Relaxed structures from a DFT study of the gas-phase abstraction MoO2I2 + SiH3 → MoO2I + SiH3I

They can include metastable forms and fragments. Learned potentials proposed many of the starting structures.

An intermediate (3 H, 2 I, 1 Mo, 2 O and 1 Si atoms, doublet), relaxed in ωB97X-D3(BJ):
9
pbc="F F F"
Mo 0.83 1.257 0.832
I -0.166 3.257 2.224
I -1.454 -0.206 1.035
O 0.959 1.511 -0.835
O 2.088 0.436 1.591
Si -0.653 -1.415 -0.979
H -1.512 -2.615 -1.072
H -0.848 -0.483 -2.101
H 0.755 -1.743 -0.696

An intermediate (3 H, 2 I, 1 Mo, 2 O and 1 Si atoms, doublet), relaxed in ωB97X-D3(BJ):
9
pbc="F F F"
Mo 1.109 1.132 1.485
I 0.594 2.022 -0.946
I -0.178 -1.247 1.09
O 2.746 0.834 1.734
O 0.3 1.999 2.678
Si -1.026 -1.153 -1.244
H -1.688 -2.475 -1.336
H -1.995 -0.05 -1.324
H 0.138 -1.061 -2.138
